Relaxed crystal structures

Tm3AlO6 (Cmc21), relaxed in r2SCAN:
{"group": "Cmc2_1", "cell": {"a": 8.654, "b": 10.838, "c": 5.274}, "sites": [["Tm", "8b", 0.1925, 0.1056, 0.45], ["Tm", "4a", 0, 0.3976, 0.4029], ["Al", "4a", 0, 0.1949, -0.0157], ["O", "8b", 0.1551, 0.2632, 0.1527], ["O", "8b", 0.3393, 0.0169, 0.1774], ["O", "4a", 0, 0.0432, 0.1119], ["O", "4a", 0, 0.2146, 0.6528]]}

Sc3BO6 (Pnma), relaxed in r2SCAN:
{"group": "Pbnm", "cell": {"a": 4.567, "b": 10.608, "c": 8.941}, "sites": [["Sc", "8d", 0.9809, 0.6303, 0.435], ["Sc", "4c", 0.9831, 0.9142, 0.25], ["B", "4c", 0.4086, 0.7196, 0.25], ["O", "4c", 0.7251, 0.7213, 0.25], ["O", "4c", 0.2788, 0.5889, 0.25], ["O", "8d", 0.2712, 0.7844, 0.1165], ["O", "8d", 0.73, 0.9658, 0.082]]}

Tm3BO6 (Cmc21), relaxed in r2SCAN:
{"group": "Cmc2_1", "cell": {"a": 8.539, "b": 10.693, "c": 5.052}, "sites": [["Tm", "8b", 0.1907, 0.1082, 0.45], ["Tm", "4a", 0, 0.3954, 0.4023], ["B", "4a", 0, 0.1938, 0.0006], ["O", "8b", 0.1403, 0.2558, 0.1281], ["O", "8b", 0.3395, 0.0149, 0.1794], ["O", "4a", 0, 0.061, 0.1049], ["O", "4a", 0, 0.206, 0.7046]]}

Tm3GaO6 (Cmc21), relaxed in r2SCAN:
{"group": "Cmc2_1", "cell": {"a": 8.682, "b": 10.884, "c": 5.324}, "sites": [["Tm", "8b", 0.1932, 0.105, 0.45], ["Tm", "4a", 0, 0.3985, 0.4008], ["Ga", "4a", 0, 0.1935, -0.0209], ["O", "8b", 0.1597, 0.2651, 0.1623], ["O", "8b", 0.3394, 0.0179, 0.1757], ["O", "4a", 0, 0.0378, 0.1276], ["O", "4a", 0, 0.2161, 0.6379]]}

Tm3AlO6 (R-3), relaxed in r2SCAN:
{"group": "R-3", "cell": {"a": 9.09, "c": 10.422}, "sites": [["Tm", "18f", 0.0421, 0.2681, 0.2026], ["Al", "3a", 0, 0, 0], ["Al", "3b", 0, 0, 0.5], ["O", "18f", 0.0278, 0.1975, 0.4027], ["O", "18f", 0.0274, 0.1819, 0.8892]]}

Tm3AlO6 (P21/c), relaxed in r2SCAN:
{"group": "P2_1/n", "cell": {"a": 5.289, "b": 5.585, "c": 7.802, "beta": 89}, "sites": [["Tm", "4e", 0.9773, 0.0621, 0.2506], ["Tm", "2b", 0.5, 0, 0], ["Al", "2c", 0, 0.5, 0], ["O", "4e", 0.1312, 0.4425, 0.232], ["O", "4e", 0.7117, 0.3206, 0.0641], ["O", "4e", 0.6725, 0.2896, 0.4272]]}
